Relaxed structures from a DFT study of W(C2H4) adsorbed on W(110)

They can include metastable forms and reference structures, such as a clean host or a free molecule. Learned potentials proposed many of the starting structures, and made any amorphous part.

A slab (C2H4W65), relaxed in rev-vdW-DF2 with the first 32 atoms held:
71
Lattice="10.9878 0 0 -3.6626 10.3594 0 0 0 22.5" pbc="T T F"
W 0 0 6
W 2.747 0 6
W 5.494 0 6
W 8.241 0 6
W -0.916 2.59 6
W 1.831 2.59 6
W 4.578 2.59 6
W 7.325 2.59 6
W -1.831 5.18 6
W 0.916 5.18 6
W 3.663 5.18 6
W 6.41 5.18 6
W -2.747 7.769 6
W 0 7.769 6
W 2.747 7.769 6
W 5.494 7.769 6
W 0.916 1.295 8.243
W 3.663 1.295 8.243
W 6.41 1.295 8.243
W 9.156 1.295 8.243
W 0 3.885 8.243
W 2.747 3.885 8.243
W 5.494 3.885 8.243
W 8.241 3.885 8.243
W -0.916 6.475 8.243
W 1.831 6.475 8.243
W 4.578 6.475 8.243
W 7.325 6.475 8.243
W -1.831 9.064 8.243
W 0.916 9.064 8.243
W 3.663 9.064 8.243
W 6.41 9.064 8.243
W 5.503 0.004 10.492
W 8.254 0.025 10.454
W -0.914 2.589 10.495
W 1.838 2.581 10.494
W 4.581 2.58 10.487
W 7.315 2.599 10.495
W 0.896 5.159 10.454
W 3.658 5.173 10.494
W 6.394 5.19 10.496
W 9.144 5.186 10.495
W -2.737 7.77 10.487
W -0.001 7.76 10.492
W 2.752 7.766 10.474
W 5.498 7.776 10.494
W -0.901 10.349 10.5
W -3.652 10.355 10.494
W 9.161 1.29 12.64
W 0.006 3.881 12.64
W 2.738 3.855 12.646
W 8.277 3.859 12.65
W 6.434 9.082 12.646
W 0.924 1.289 12.661
W 3.678 1.276 12.666
W 6.399 1.323 12.671
W 5.502 3.899 12.693
W 1.808 6.446 12.672
W -0.946 6.474 12.671
W 7.313 6.462 12.693
W 0.942 9.045 12.742
W -1.809 9.056 12.667
W 3.682 9.095 12.672
W 4.559 6.487 12.771
C 5.735 5.655 14.47
W 2.807 7.728 14.544
H 5.714 4.566 14.79
H 6.754 6.038 14.791
C 4.608 6.45 15.097
H 3.935 5.796 15.689
H 4.998 7.301 15.692

A slab (C2H4W65), relaxed in rev-vdW-DF2 with the first 32 atoms held:
71
Lattice="10.9878 0 0 -3.6626 10.3594 0 0 0 22.5" pbc="T T F"
W 0 0 6
W 2.747 0 6
W 5.494 0 6
W 8.241 0 6
W -0.916 2.59 6
W 1.831 2.59 6
W 4.578 2.59 6
W 7.325 2.59 6
W -1.831 5.18 6
W 0.916 5.18 6
W 3.663 5.18 6
W 6.41 5.18 6
W -2.747 7.769 6
W 0 7.769 6
W 2.747 7.769 6
W 5.494 7.769 6
W 0.916 1.295 8.243
W 3.663 1.295 8.243
W 6.41 1.295 8.243
W 9.156 1.295 8.243
W 0 3.885 8.243
W 2.747 3.885 8.243
W 5.494 3.885 8.243
W 8.241 3.885 8.243
W -0.916 6.475 8.243
W 1.831 6.475 8.243
W 4.578 6.475 8.243
W 7.325 6.475 8.243
W -1.831 9.064 8.243
W 0.916 9.064 8.243
W 3.663 9.064 8.243
W 6.41 9.064 8.243
W 5.498 0.01 10.483
W 1.823 2.583 10.486
W 4.569 2.595 10.496
W 7.317 2.593 10.498
W 10.057 2.565 10.455
W 0.907 5.183 10.48
W 3.668 5.186 10.488
W 6.411 5.182 10.491
W 9.157 5.165 10.492
W -2.727 7.756 10.502
W 0.008 7.768 10.501
W 2.764 7.797 10.461
W 5.504 7.768 10.489
W -3.659 10.351 10.488
W -0.911 10.357 10.495
W 4.58 10.358 10.496
W 9.161 1.297 12.633
W 3.653 9.052 12.64
W 0.943 1.28 12.667
W 3.659 1.319 12.653
W 6.402 1.287 12.654
W -0.013 3.866 12.664
W 2.742 3.882 12.742
W 5.486 3.878 12.671
W 8.227 3.895 12.659
W 1.886 6.466 12.672
W 4.609 6.456 12.664
W 7.336 6.472 12.661
W 0.921 9.042 12.688
W -1.873 9.087 12.669
W 6.403 9.058 12.656
W -0.898 6.486 12.855
C -0.613 8.23 14.419
W 0.919 5.177 14.535
H 0.366 8.768 14.692
H -1.444 8.882 14.823
C -0.624 6.865 15.058
H -1.524 6.643 15.646
H 0.276 6.768 15.751

A slab (C2H4W65), relaxed in rev-vdW-DF2 with the first 32 atoms held:
71
Lattice="10.9878 0 0 -3.6626 10.3594 0 0 0 22.5" pbc="T T F"
W 0 0 6
W 2.747 0 6
W 5.494 0 6
W 8.241 0 6
W -0.916 2.59 6
W 1.831 2.59 6
W 4.578 2.59 6
W 7.325 2.59 6
W -1.831 5.18 6
W 0.916 5.18 6
W 3.663 5.18 6
W 6.41 5.18 6
W -2.747 7.769 6
W 0 7.769 6
W 2.747 7.769 6
W 5.494 7.769 6
W 0.916 1.295 8.243
W 3.663 1.295 8.243
W 6.41 1.295 8.243
W 9.156 1.295 8.243
W 0 3.885 8.243
W 2.747 3.885 8.243
W 5.494 3.885 8.243
W 8.241 3.885 8.243
W -0.916 6.475 8.243
W 1.831 6.475 8.243
W 4.578 6.475 8.243
W 7.325 6.475 8.243
W -1.831 9.064 8.243
W 0.916 9.064 8.243
W 3.663 9.064 8.243
W 6.41 9.064 8.243
W 5.496 0.001 10.495
W 8.264 0.034 10.456
W -0.91 2.584 10.486
W 1.836 2.579 10.498
W 4.585 2.586 10.487
W 7.322 2.599 10.492
W 0.898 5.161 10.47
W 3.644 5.18 10.502
W 6.401 5.19 10.491
W 9.151 5.174 10.49
W -2.748 7.771 10.487
W 0.018 7.755 10.506
W 2.751 7.752 10.471
W 5.5 7.782 10.492
W -0.904 10.346 10.495
W -3.649 10.356 10.492
W 9.159 1.296 12.631
W 2.804 3.833 12.645
W 8.225 3.883 12.645
W 3.688 9.119 12.625
W 0.928 1.296 12.664
W 3.681 1.255 12.668
W 6.396 1.315 12.674
W 0.035 3.872 12.67
W 5.502 3.878 12.676
W -0.985 6.5 12.66
W 7.328 6.467 12.669
W -1.813 9.065 12.667
W 0.952 9.054 12.721
W 6.419 9.06 12.672
W 1.798 6.423 12.795
W 4.6 6.462 12.752
C 0.256 5.575 14.356
W 3.137 7.609 14.537
H 0.078 4.5 14.703
H -0.68 6.137 14.708
C 1.468 6.139 15.089
H 2.021 5.351 15.626
H 1.131 6.935 15.787
